Relaxed structures from a DFT study of Fe on Mo's site beside an adatom of H in free-standing monolayer 2H-MoS2

They can include metastable forms and reference structures, such as a clean host or a free molecule. Learned potentials proposed many of the starting structures, and made any amorphous part.

A slab (FeHMo35S72, net moment 3 μB), relaxed in HSE06:
109
Lattice="18.902 0 0 -9.451 16.3696 0 0 0 19" pbc="T T F"
S 3.156 1.822 7.335
S 6.313 1.819 7.345
S 0.011 1.866 7.343
S 1.577 4.595 7.329
S 4.732 4.557 7.345
S -7.833 15.446 7.344
S -4.684 15.437 7.33
S 9.46 1.818 7.365
S 12.602 1.814 7.391
S 15.73 1.791 7.41
S 11.029 4.546 7.372
S 14.173 4.543 7.379
S -1.587 4.552 7.361
S 7.882 4.55 7.359
S -3.154 7.277 7.366
S -0.004 7.288 7.356
S 3.155 7.291 7.357
S 6.305 7.282 7.365
S 9.451 7.277 7.372
S 12.6 7.274 7.372
S -4.726 10 7.366
S -1.573 10.005 7.362
S 1.58 10.012 7.365
S 4.73 10.013 7.377
S 7.872 10.006 7.391
S 11.021 10.001 7.38
S -6.303 12.719 7.361
S -3.141 12.722 7.357
S 0.01 12.732 7.366
S 3.166 12.74 7.392
S 6.318 12.748 7.422
S 9.417 12.725 7.41
S -1.559 15.456 7.357
S 1.586 15.459 7.377
S 4.748 15.466 7.422
S 7.987 15.524 7.622
Fe 0.294 0.172 8.809
Mo 9.452 0 8.914
Mo 4.732 2.731 8.883
Mo 7.876 2.727 8.903
Mo 11.021 2.73 8.924
Mo 14.166 2.737 8.943
Mo 17.292 2.745 8.918
Mo 1.571 2.79 8.869
Mo -3.151 5.465 8.918
Mo 0.003 5.469 8.9
Mo 3.154 5.466 8.895
Mo 6.3 5.457 8.903
Mo 9.451 5.456 8.915
Mo 12.599 5.459 8.922
Mo -4.724 8.185 8.917
Mo -1.576 8.188 8.91
Mo 1.575 8.19 8.907
Mo 4.726 8.185 8.914
Mo 7.875 8.178 8.924
Mo 11.028 8.181 8.922
Mo -6.294 10.908 8.919
Mo -3.148 10.91 8.91
Mo 0.001 10.913 8.913
Mo 3.148 10.911 8.926
Mo 6.291 10.904 8.945
Mo 9.454 10.898 8.943
Mo -4.714 13.637 8.9
Mo -1.571 13.638 8.907
Mo 1.572 13.64 8.926
Mo 11.022 13.601 8.919
Mo -6.25 16.335 8.869
Mo -3.141 16.368 8.895
Mo 3.138 16.365 8.945
Mo 15.698 0.025 9.018
Mo 4.724 13.64 8.962
Mo 7.873 13.581 9.019
S 0.024 1.795 10.375
S 3.143 1.815 10.406
S 6.294 1.82 10.441
S 4.723 4.54 10.441
S 1.579 4.565 10.447
S -7.887 15.494 10.374
S -4.709 15.454 10.447
S 9.44 1.819 10.462
S 12.582 1.827 10.484
S 15.74 1.864 10.508
S 7.87 4.543 10.454
S -1.566 4.56 10.463
S 11.021 4.55 10.468
S 14.173 4.567 10.475
S -3.147 7.281 10.465
S 0.001 7.28 10.454
S 3.148 7.273 10.453
S 6.296 7.265 10.462
S 9.452 7.268 10.468
S 12.604 7.276 10.468
S -4.718 10.003 10.465
S -1.575 10.004 10.459
S 1.568 9.999 10.464
S 4.712 9.986 10.477
S 7.873 9.982 10.484
S 11.042 9.99 10.475
S -6.285 12.733 10.463
S -3.146 12.73 10.454
S -0.007 12.728 10.464
S 3.132 12.721 10.484
S 6.269 12.686 10.524
S 9.485 12.697 10.509
S -1.578 15.459 10.453
S 1.553 15.456 10.477
S 4.67 15.455 10.524
S 7.814 15.424 10.637
H 7.06 14.989 11.671

A slab (FeHMo35S72, net moment 1 μB), relaxed in HSE06:
109
Lattice="18.902 0 0 -9.451 16.3696 0 0 0 19" pbc="T T F"
S 7.868 9.986 7.747
S -6.275 12.724 7.741
S 6.247 12.689 7.727
S 9.452 12.717 7.728
S 7.791 15.395 7.716
S 6.302 1.828 7.805
S 9.458 1.821 7.79
S 12.619 1.825 7.798
S 15.804 1.842 7.846
S 7.88 4.544 7.787
S 11.038 4.541 7.787
S 14.195 4.536 7.81
S 4.726 4.551 7.812
S -3.139 7.261 7.796
S 0.001 7.252 7.816
S 3.142 7.266 7.791
S 6.299 7.265 7.775
S 9.457 7.264 7.768
S 12.613 7.262 7.776
S -4.717 9.996 7.767
S -1.575 9.995 7.78
S 1.563 9.992 7.778
S 4.706 9.985 7.76
S 11.035 9.991 7.75
S -3.149 12.738 7.774
S -0.009 12.731 7.775
S 3.126 12.723 7.762
S -7.868 15.47 7.765
S -4.731 15.488 7.785
S -1.579 15.468 7.784
S 1.568 15.464 7.781
S 4.702 15.46 7.771
S 3.142 1.871 7.85
S -1.549 4.516 7.863
S 1.573 4.517 7.861
S 0.018 1.687 8.087
Fe 9.379 16.019 9.151
Mo 6.305 -0.001 9.341
Mo 9.45 -0.001 9.334
Mo 7.889 2.731 9.341
Mo 11.034 2.726 9.339
Mo 6.313 5.463 9.339
Mo 9.459 5.456 9.328
Mo 12.607 5.455 9.339
Mo -4.725 8.185 9.326
Mo -1.575 8.189 9.344
Mo 1.576 8.19 9.343
Mo 4.726 8.185 9.323
Mo 7.879 8.183 9.309
Mo 11.031 8.182 9.311
Mo -6.299 10.914 9.302
Mo -3.152 10.915 9.32
Mo -0.005 10.914 9.326
Mo 3.142 10.908 9.315
Mo 6.288 10.895 9.297
Mo 9.448 10.903 9.283
Mo -7.849 13.624 9.272
Mo -4.732 13.645 9.316
Mo -1.577 13.644 9.325
Mo 1.567 13.639 9.321
Mo 4.708 13.623 9.304
Mo 7.819 13.593 9.259
Mo 3.143 16.365 9.332
Mo 6.266 16.352 9.327
Mo 3.181 0.055 9.35
Mo 4.748 2.744 9.374
Mo 14.185 2.723 9.366
Mo -3.15 5.462 9.367
Mo 0.009 5.464 9.399
Mo 3.161 5.478 9.366
Mo -1.572 2.759 9.47
Mo 1.646 2.769 9.484
S 7.88 10.007 10.844
S 11.019 10.011 10.845
S 6.285 12.708 10.846
S 9.443 12.734 10.806
S 7.89 15.426 10.773
S -7.973 15.493 10.761
S 6.332 1.815 10.899
S 9.46 1.816 10.886
S 12.595 1.808 10.894
S 15.736 1.782 10.93
S 11.028 4.55 10.882
S 4.755 4.574 10.907
S 7.891 4.554 10.884
S 14.166 4.551 10.905
S -3.161 7.299 10.892
S 0.002 7.309 10.909
S 3.165 7.307 10.893
S 6.313 7.29 10.871
S 9.456 7.284 10.863
S 12.597 7.285 10.873
S -4.734 10.013 10.862
S -1.582 10.017 10.878
S 1.574 10.016 10.876
S 4.724 10.005 10.861
S -6.311 12.736 10.852
S -3.159 12.735 10.866
S -0.005 12.732 10.872
S 3.143 12.723 10.863
S 4.709 15.428 10.871
S -4.728 15.452 10.886
S -1.573 15.454 10.883
S 1.57 15.451 10.878
S 3.223 1.816 10.955
S -1.601 4.616 10.958
S 1.626 4.632 10.968
H 0.002 0.834 11.251
S 0.035 2.179 11.284

A slab (FeHMo35S72, net moment 3 μB), relaxed in HSE06:
109
Lattice="18.902 0 0 -9.451 16.3696 0 0 0 19" pbc="T T F"
S -6.263 12.709 7.746
S 6.263 12.708 7.746
S 6.294 1.824 7.8
S 9.451 1.82 7.787
S 12.608 1.824 7.799
S 3.124 1.856 7.845
S 15.779 1.855 7.845
S 4.718 4.545 7.812
S 7.873 4.543 7.787
S 11.03 4.543 7.787
S 14.185 4.544 7.811
S -3.141 7.263 7.795
S 0 7.25 7.818
S 3.141 7.263 7.795
S 6.295 7.265 7.779
S 9.451 7.266 7.772
S 12.607 7.265 7.778
S -4.714 9.991 7.77
S -1.57 9.993 7.781
S 1.57 9.993 7.781
S 4.714 9.991 7.77
S 7.87 9.992 7.758
S 11.032 9.992 7.758
S -3.139 12.73 7.772
S 0 12.73 7.777
S 3.139 12.729 7.771
S 9.451 12.725 7.751
S -7.849 15.434 7.77
S 7.847 15.432 7.769
S -4.721 15.473 7.782
S -1.574 15.464 7.782
S 1.574 15.464 7.782
S 4.721 15.472 7.781
S -1.562 4.514 7.86
S 1.563 4.514 7.86
S 0 1.691 8.071
Fe 9.45 16.038 9.229
Mo 3.181 0.024 9.345
Mo 15.721 0.022 9.344
Mo 7.879 2.728 9.338
Mo 11.024 2.728 9.338
Mo 6.305 5.459 9.34
Mo 9.451 5.455 9.329
Mo 12.598 5.459 9.339
Mo -4.725 8.184 9.328
Mo -1.576 8.188 9.345
Mo 1.576 8.188 9.345
Mo 4.725 8.184 9.328
Mo 7.875 8.183 9.316
Mo 11.027 8.183 9.316
Mo -6.295 10.905 9.308
Mo -3.146 10.911 9.321
Mo 0 10.913 9.328
Mo 3.146 10.911 9.321
Mo 6.295 10.904 9.308
Mo 9.451 10.904 9.297
Mo -7.825 13.612 9.288
Mo -4.718 13.634 9.317
Mo -1.572 13.641 9.325
Mo 1.572 13.641 9.324
Mo 4.717 13.633 9.317
Mo 7.825 13.612 9.288
Mo -3.144 16.366 9.337
Mo 0 16.368 9.332
Mo 3.144 16.366 9.336
Mo 4.736 2.732 9.369
Mo 14.167 2.732 9.368
Mo -3.154 5.47 9.367
Mo 0 5.458 9.398
Mo 3.154 5.47 9.367
Mo 1.621 2.757 9.471
Mo 17.283 2.758 9.47
S 9.451 12.733 10.824
S -7.902 15.446 10.802
S 7.899 15.445 10.802
S 3.201 1.805 10.944
S 6.323 1.811 10.895
S 9.451 1.815 10.884
S 12.581 1.811 10.894
S 15.702 1.804 10.942
S 7.883 4.55 10.883
S 11.02 4.55 10.883
S 4.746 4.562 10.905
S 14.157 4.561 10.905
S -3.161 7.3 10.895
S 0 7.304 10.909
S 3.161 7.3 10.895
S 6.308 7.285 10.876
S 9.451 7.281 10.867
S 12.594 7.285 10.875
S -4.727 10.006 10.866
S -1.577 10.015 10.88
S 1.577 10.015 10.88
S 4.727 10.006 10.866
S 7.88 10.006 10.854
S 11.022 10.006 10.854
S -6.288 12.717 10.862
S -3.147 12.729 10.868
S 0 12.732 10.873
S 3.147 12.728 10.868
S 6.287 12.717 10.862
S -4.716 15.443 10.883
S 4.716 15.443 10.883
S -1.571 15.453 10.88
S 1.571 15.453 10.88
S -1.611 4.616 10.961
S 1.611 4.616 10.962
S 0.001 2.135 11.247
H 0.001 0.784 11.254

A slab (FeHMo35S72, net moment 5 μB), relaxed in HSE06:
109
Lattice="18.902 0 0 -9.451 16.3696 0 0 0 19" pbc="T T F"
S 3.199 1.84 7.331
S -1.579 4.574 7.347
S 1.589 4.576 7.337
S -7.791 15.435 7.306
S -4.678 15.451 7.34
S 0.013 1.839 7.357
S 6.331 1.824 7.355
S 9.464 1.819 7.375
S 12.601 1.809 7.398
S 15.748 1.778 7.433
S 11.032 4.547 7.381
S 14.174 4.537 7.385
S 4.744 4.568 7.355
S 7.889 4.556 7.368
S -3.157 7.277 7.374
S -0.001 7.284 7.364
S 3.154 7.287 7.363
S 6.308 7.287 7.374
S 9.453 7.282 7.38
S 12.6 7.276 7.378
S -4.729 10.002 7.374
S -1.578 10.001 7.37
S 1.571 10.004 7.375
S 4.718 10.003 7.386
S 7.87 10.012 7.399
S 11.018 10.009 7.386
S -6.297 12.723 7.369
S -3.143 12.723 7.365
S 0 12.725 7.375
S 3.143 12.725 7.401
S 6.285 12.727 7.425
S 9.413 12.745 7.421
S 4.692 15.437 7.416
S -1.559 15.454 7.365
S 1.569 15.452 7.389
S 7.908 15.498 7.642
Fe 0.362 0.099 8.802
Mo 3.223 0.02 8.877
Mo 6.322 0 8.905
Mo 4.754 2.741 8.894
Mo 7.888 2.734 8.914
Mo 11.025 2.729 8.933
Mo 14.167 2.731 8.948
Mo -1.576 2.796 8.908
Mo 1.634 2.767 8.874
Mo -3.148 5.459 8.923
Mo 0.004 5.46 8.905
Mo 3.156 5.468 8.903
Mo 6.31 5.464 8.913
Mo 9.456 5.461 8.924
Mo 12.604 5.46 8.929
Mo -4.727 8.186 8.924
Mo -1.577 8.184 8.917
Mo 1.574 8.183 8.916
Mo 4.721 8.18 8.923
Mo 7.877 8.185 8.932
Mo 11.028 8.186 8.929
Mo -6.297 10.913 8.926
Mo -3.151 10.909 8.919
Mo -0.007 10.907 8.923
Mo 3.136 10.899 8.937
Mo 9.452 10.91 8.948
Mo -7.862 13.63 8.918
Mo -4.713 13.642 8.908
Mo -1.575 13.637 8.918
Mo 1.558 13.632 8.938
Mo -0.006 16.368 8.925
Mo 6.277 10.893 8.954
Mo 4.694 13.623 8.974
Mo 7.826 13.56 9.025
Mo 6.174 16.33 9.019
Mo 3.118 16.36 8.957
S 0.015 1.754 10.354
S 3.183 1.833 10.43
S -7.858 15.496 10.402
S 6.312 1.824 10.452
S 9.445 1.821 10.473
S 12.585 1.827 10.494
S 15.763 1.845 10.486
S 1.587 4.546 10.45
S -1.558 4.569 10.476
S 4.734 4.552 10.45
S 7.879 4.55 10.464
S 11.026 4.553 10.475
S 14.177 4.559 10.48
S -3.149 7.278 10.469
S 0.001 7.271 10.46
S 3.146 7.268 10.465
S 6.3 7.27 10.471
S 9.454 7.274 10.476
S 12.604 7.278 10.476
S -4.723 10.005 10.472
S -1.581 9.998 10.469
S 1.559 9.989 10.475
S 4.701 9.975 10.489
S 7.874 9.989 10.49
S 11.037 9.999 10.482
S -6.286 12.741 10.466
S -3.151 12.731 10.464
S -0.019 12.72 10.476
S 3.11 12.704 10.499
S 6.241 12.665 10.54
S 9.483 12.719 10.505
S -4.704 15.467 10.452
S -1.58 15.457 10.467
S 1.535 15.451 10.49
S 4.621 15.43 10.55
S 7.767 15.401 10.619
H 7.064 14.982 11.694

A slab (FeHMo35S72, net moment 1 μB), relaxed in HSE06:
109
Lattice="18.902 0 0 -9.451 16.3696 0 0 0 19" pbc="T T F"
S 3.163 1.825 7.342
S 0.015 1.93 7.319
S 1.587 4.616 7.342
S 6.316 1.818 7.367
S 9.466 1.816 7.391
S 12.618 1.81 7.418
S 15.757 1.773 7.444
S 7.888 4.548 7.384
S 11.036 4.541 7.401
S 14.18 4.534 7.407
S -1.584 4.572 7.38
S 4.737 4.562 7.364
S -3.155 7.282 7.394
S -0.002 7.303 7.377
S 3.159 7.302 7.377
S 6.309 7.281 7.391
S 9.456 7.272 7.402
S 12.604 7.27 7.402
S -4.731 10.004 7.398
S -1.576 10.013 7.39
S 1.581 10.02 7.392
S 4.732 10.015 7.405
S 7.873 9.998 7.423
S 11.022 9.996 7.416
S -6.322 12.723 7.395
S -3.151 12.729 7.388
S 0.009 12.737 7.394
S 3.17 12.741 7.422
S 9.413 12.706 7.449
S -7.878 15.45 7.369
S -4.704 15.441 7.354
S -1.563 15.458 7.383
S 1.593 15.46 7.409
S 6.326 12.743 7.46
S 4.761 15.456 7.46
S 7.999 15.51 7.663
Fe 0.261 0.234 8.756
Mo 6.3 -0.001 8.918
Mo 9.453 0 8.941
Mo 4.731 2.735 8.898
Mo 7.88 2.725 8.927
Mo -1.574 2.766 8.931
Mo 1.585 2.801 8.87
Mo -3.148 5.465 8.943
Mo 0.008 5.483 8.917
Mo 3.159 5.476 8.913
Mo 6.304 5.454 8.927
Mo 9.456 5.45 8.943
Mo -4.724 8.187 8.947
Mo -1.575 8.195 8.936
Mo 1.577 8.196 8.931
Mo 4.727 8.186 8.94
Mo -3.152 10.915 8.94
Mo 0 10.919 8.94
Mo -4.73 13.645 8.929
Mo -1.575 13.643 8.935
Mo -6.275 16.352 8.883
Mo 12.601 -0.001 8.975
Mo 11.031 2.725 8.951
Mo 14.184 2.726 8.971
Mo 12.608 5.452 8.951
Mo 7.877 8.171 8.954
Mo 11.032 8.172 8.954
Mo -6.296 10.911 8.952
Mo 3.15 10.912 8.955
Mo 6.292 10.896 8.977
Mo 9.451 10.885 8.981
Mo 1.575 13.641 8.955
Mo 4.727 13.633 8.998
Mo 10.994 13.59 8.955
Mo 7.883 13.565 9.07
Mo 6.283 16.352 9.054
S 0.034 1.806 10.376
S 3.139 1.821 10.419
S -7.97 15.536 10.362
S 6.29 1.821 10.461
S 9.443 1.818 10.488
S 12.597 1.826 10.515
S 15.778 1.851 10.526
S 4.723 4.54 10.46
S 7.872 4.539 10.479
S 11.027 4.545 10.496
S -1.554 4.573 10.48
S 1.585 4.569 10.46
S 14.185 4.557 10.503
S -3.143 7.283 10.491
S 0.005 7.287 10.477
S 3.15 7.276 10.477
S 6.295 7.259 10.488
S 9.454 7.26 10.498
S 12.61 7.269 10.499
S -4.719 10.006 10.496
S -1.576 10.009 10.487
S 1.568 10.002 10.49
S 4.71 9.981 10.507
S 7.87 9.969 10.519
S 11.046 9.981 10.509
S -6.298 12.742 10.495
S -3.156 12.739 10.48
S -0.01 12.733 10.492
S 3.13 12.718 10.517
S -4.738 15.467 10.466
S -1.586 15.464 10.478
S 1.557 15.459 10.503
S 6.268 12.667 10.562
S 9.491 12.675 10.556
S 4.678 15.449 10.554
S 7.803 15.38 10.744
H 6.96 14.892 11.681

A slab (FeHMo35S72, charge -1, net moment 2 μB), relaxed in r2SCAN+rVV10:
109
Lattice="19.0338 0 0 -9.5169 16.4837 0 0 0 19" pbc="T T F"
S 3.181 1.835 7.326
S 0 1.874 7.331
S 1.585 4.622 7.335
S -7.893 15.545 7.331
S -4.721 15.543 7.335
S 6.358 1.826 7.356
S 9.527 1.828 7.384
S 12.693 1.821 7.415
S 15.84 1.793 7.438
S -1.601 4.58 7.374
S 4.762 4.591 7.356
S 7.936 4.581 7.377
S 11.107 4.575 7.395
S 14.274 4.569 7.405
S -3.176 7.326 7.387
S -0.004 7.339 7.373
S 3.175 7.344 7.372
S 6.347 7.336 7.384
S 9.517 7.33 7.395
S 12.688 7.324 7.395
S -4.759 10.069 7.387
S -1.583 10.074 7.381
S 1.593 10.084 7.386
S 4.764 10.089 7.4
S 7.925 10.08 7.416
S 11.095 10.075 7.405
S -6.35 12.805 7.375
S -3.163 12.809 7.373
S 0.013 12.819 7.386
S 3.194 12.832 7.419
S 9.474 12.819 7.439
S -1.568 15.56 7.372
S 1.603 15.563 7.4
S 6.37 12.851 7.456
S 4.798 15.572 7.456
S 8.095 15.662 7.692
Fe 0.333 0.191 8.725
Mo 4.76 2.747 8.893
Mo 7.929 2.743 8.926
Mo 1.585 2.791 8.867
Mo 17.405 2.763 8.938
Mo -3.167 5.501 8.946
Mo 0.002 5.501 8.919
Mo 3.169 5.502 8.913
Mo 6.341 5.493 8.926
Mo 9.515 5.492 8.943
Mo -4.756 8.242 8.947
Mo -1.586 8.245 8.937
Mo 1.585 8.246 8.932
Mo 4.756 8.243 8.941
Mo -6.336 10.989 8.947
Mo -3.169 10.986 8.937
Mo 0.001 10.989 8.94
Mo -4.751 13.733 8.919
Mo -1.582 13.732 8.932
Mo 11.096 13.69 8.938
Mo -6.306 16.459 8.867
Mo -3.166 16.475 8.913
Mo 0 16.479 8.94
Mo 11.098 2.745 8.953
Mo 14.266 2.749 8.977
Mo 12.688 5.495 8.952
Mo 7.927 8.237 8.954
Mo 11.104 8.239 8.953
Mo 3.17 10.987 8.957
Mo 6.334 10.984 8.978
Mo 9.515 10.978 8.978
Mo 1.584 13.734 8.957
Mo 4.759 13.736 9.003
Mo 3.164 16.476 8.978
Mo 15.822 0.021 9.07
Mo 7.93 13.69 9.07
S 0.018 1.736 10.352
S 3.158 1.822 10.419
S -8.003 15.63 10.352
S 6.329 1.827 10.464
S 9.501 1.829 10.494
S 12.67 1.836 10.524
S -1.569 4.584 10.493
S 1.584 4.571 10.466
S 4.748 4.565 10.464
S 7.92 4.571 10.485
S 11.096 4.58 10.504
S 14.276 4.596 10.512
S -3.165 7.33 10.501
S 0.002 7.323 10.484
S 3.166 7.317 10.484
S 6.335 7.312 10.495
S 9.515 7.318 10.504
S 12.693 7.327 10.505
S -4.75 10.076 10.501
S -1.585 10.073 10.494
S 1.578 10.065 10.5
S 4.743 10.054 10.515
S 7.926 10.052 10.525
S 11.12 10.064 10.513
S -6.331 12.831 10.493
S -3.173 12.823 10.484
S -0.01 12.816 10.499
S 3.152 12.808 10.527
S -4.765 15.568 10.466
S -1.596 15.565 10.484
S 1.563 15.563 10.514
S 15.86 1.881 10.552
S 6.316 12.773 10.572
S 9.559 12.793 10.553
S 4.703 15.565 10.572
S 7.866 15.53 10.757
H 7.001 15.03 11.674

A slab (FeHMo35S72, charge -1, net moment 2 μB), relaxed in r2SCAN+rVV10:
109
Lattice="19.0338 0 0 -9.5169 16.4837 0 0 0 19" pbc="T T F"
S 12.672 1.829 7.734
S 15.848 1.839 7.708
S -0.003 1.875 7.722
S -1.586 4.624 7.716
S 14.269 4.595 7.734
S 4.719 15.545 7.716
S 7.892 15.549 7.723
S 3.191 1.779 7.839
S 6.335 1.82 7.804
S 9.502 1.829 7.764
S 1.602 4.574 7.762
S 4.758 4.565 7.792
S 7.923 4.576 7.777
S 11.094 4.584 7.756
S -3.175 7.347 7.75
S 0.006 7.337 7.754
S 3.177 7.324 7.77
S 6.346 7.325 7.779
S 9.515 7.333 7.777
S 12.684 7.34 7.764
S -4.763 10.092 7.783
S -1.591 10.084 7.766
S 1.585 10.073 7.762
S 4.762 10.069 7.77
S 7.943 10.08 7.792
S 11.108 10.087 7.804
S -3.195 12.833 7.809
S -0.012 12.819 7.766
S 3.165 12.809 7.754
S 6.357 12.809 7.763
S 9.571 12.83 7.839
S -1.604 15.562 7.783
S 1.567 15.56 7.75
S -6.368 12.858 7.856
S -4.802 15.569 7.855
S -8.103 15.667 8.133
Fe 18.681 0.203 9.117
Mo 7.934 2.746 9.336
Mo 11.101 2.746 9.304
Mo -1.594 2.797 9.252
Mo 1.628 2.763 9.332
Mo 14.269 2.751 9.273
Mo -3.172 5.506 9.292
Mo -0.003 5.501 9.302
Mo 3.167 5.501 9.332
Mo 6.344 5.496 9.336
Mo 9.516 5.494 9.324
Mo 12.69 5.496 9.304
Mo -4.755 8.243 9.32
Mo -1.584 8.246 9.312
Mo 1.588 8.244 9.318
Mo 4.756 8.243 9.329
Mo 7.929 8.241 9.337
Mo 11.105 8.239 9.336
Mo -3.166 10.985 9.341
Mo 0.002 10.988 9.321
Mo 3.17 10.986 9.318
Mo 6.336 10.99 9.332
Mo -1.58 13.733 9.341
Mo 1.583 13.732 9.311
Mo 4.751 13.736 9.302
Mo 7.938 13.692 9.333
Mo 0 16.48 9.32
Mo 3.163 16.477 9.292
Mo 6.297 16.465 9.252
Mo 4.765 2.748 9.369
Mo -6.329 10.983 9.367
Mo 9.52 10.982 9.369
Mo -4.755 13.734 9.401
Mo -3.159 16.473 9.366
Mo 3.223 0.016 9.485
Mo 11.114 13.684 9.485
S -0.027 1.763 10.749
S 7.977 15.626 10.749
S 12.7 1.83 10.843
S 15.865 1.829 10.802
S -1.59 4.578 10.848
S 14.282 4.569 10.843
S 4.757 15.571 10.848
S 6.367 1.837 10.911
S 9.533 1.83 10.875
S 1.568 4.589 10.88
S 4.758 4.599 10.899
S 7.937 4.581 10.887
S 11.112 4.573 10.864
S -3.166 7.318 10.863
S -0.002 7.324 10.864
S 3.165 7.332 10.884
S 6.341 7.328 10.889
S 9.518 7.319 10.887
S 12.698 7.313 10.875
S -4.738 10.049 10.899
S -1.574 10.063 10.881
S 1.587 10.073 10.875
S 4.749 10.076 10.884
S 7.913 10.063 10.899
S 11.11 10.051 10.912
S -3.142 12.803 10.915
S 0.015 12.814 10.881
S 3.173 12.823 10.864
S 6.327 12.831 10.88
S -1.555 15.562 10.898
S 1.596 15.566 10.863
S 3.174 1.882 10.951
S -6.297 12.752 10.977
S 9.474 12.793 10.951
S -4.675 15.56 10.977
H -8.816 16.078 11.158
S -7.65 15.406 11.292

A slab (FeHMo35S72, charge -1, net moment 4 μB), relaxed in r2SCAN+rVV10:
109
Lattice="19.0338 0 0 -9.5169 16.4837 0 0 0 19" pbc="T T F"
S 3.199 1.846 7.341
S 1.591 4.607 7.338
S -4.73 15.557 7.338
S 0.018 1.844 7.357
S 6.363 1.832 7.352
S 9.527 1.829 7.367
S 12.694 1.822 7.39
S 15.854 1.796 7.409
S -1.588 4.578 7.362
S 4.768 4.593 7.352
S 7.94 4.583 7.363
S 11.11 4.577 7.374
S 14.279 4.569 7.381
S -3.175 7.323 7.369
S -0.004 7.332 7.361
S 3.172 7.337 7.358
S 6.349 7.335 7.367
S 9.519 7.331 7.374
S 12.69 7.326 7.374
S -4.761 10.071 7.369
S -1.589 10.071 7.364
S 1.582 10.075 7.366
S 4.752 10.075 7.376
S 7.925 10.081 7.39
S 11.097 10.079 7.381
S -6.346 12.818 7.362
S -3.169 12.813 7.361
S 0 12.815 7.366
S 3.169 12.818 7.387
S 6.335 12.82 7.407
S 9.484 12.83 7.408
S -7.909 15.575 7.357
S -1.576 15.561 7.358
S 1.585 15.56 7.376
S 4.753 15.558 7.407
S 7.984 15.598 7.599
Fe 0.258 0.147 8.845
Mo 3.234 0.011 8.891
Mo 7.938 2.747 8.915
Mo 11.103 2.746 8.932
Mo 14.273 2.747 8.948
Mo 1.627 2.794 8.891
Mo 4.776 2.757 8.901
Mo 17.433 2.763 8.923
Mo -3.166 5.497 8.928
Mo 0.005 5.5 8.913
Mo 3.173 5.506 8.908
Mo 6.349 5.499 8.915
Mo 9.521 5.496 8.925
Mo 12.692 5.495 8.931
Mo -4.756 8.242 8.927
Mo -1.588 8.242 8.921
Mo 1.583 8.243 8.918
Mo 4.753 8.24 8.923
Mo 7.93 8.241 8.932
Mo 11.106 8.243 8.931
Mo -6.339 10.993 8.928
Mo -3.172 10.986 8.921
Mo -0.006 10.985 8.922
Mo 3.16 10.98 8.933
Mo 6.322 10.975 8.949
Mo 9.516 10.986 8.948
Mo -4.751 13.736 8.913
Mo -1.586 13.731 8.918
Mo 1.573 13.729 8.933
Mo 11.11 13.715 8.923
Mo -3.161 16.477 8.908
Mo -0.004 16.479 8.923
Mo 3.15 16.47 8.949
Mo 15.78 -0.001 9.006
Mo 4.736 13.723 8.963
Mo 7.89 13.666 9.006
S 0.03 1.786 10.395
S 3.193 1.842 10.446
S -7.954 15.616 10.395
S 6.35 1.831 10.462
S 9.511 1.83 10.479
S 12.677 1.832 10.497
S 15.864 1.855 10.511
S -1.57 4.581 10.481
S 1.594 4.588 10.469
S 4.762 4.582 10.462
S 7.931 4.578 10.472
S 11.103 4.58 10.483
S 14.279 4.588 10.489
S -3.168 7.327 10.482
S 0 7.325 10.473
S 3.167 7.323 10.474
S 6.341 7.321 10.478
S 9.519 7.324 10.483
S 12.693 7.327 10.484
S -4.755 10.075 10.482
S -1.59 10.07 10.478
S 1.572 10.064 10.482
S 4.736 10.052 10.493
S 7.926 10.061 10.497
S 11.114 10.07 10.489
S -6.334 12.832 10.481
S -3.173 12.819 10.473
S -0.014 12.812 10.482
S 3.141 12.802 10.499
S 6.295 12.767 10.535
S 9.54 12.81 10.51
S 4.688 15.55 10.535
S -4.746 15.569 10.47
S -1.591 15.563 10.474
S 1.557 15.558 10.493
S 7.855 15.523 10.612
H 7.114 15.095 11.662
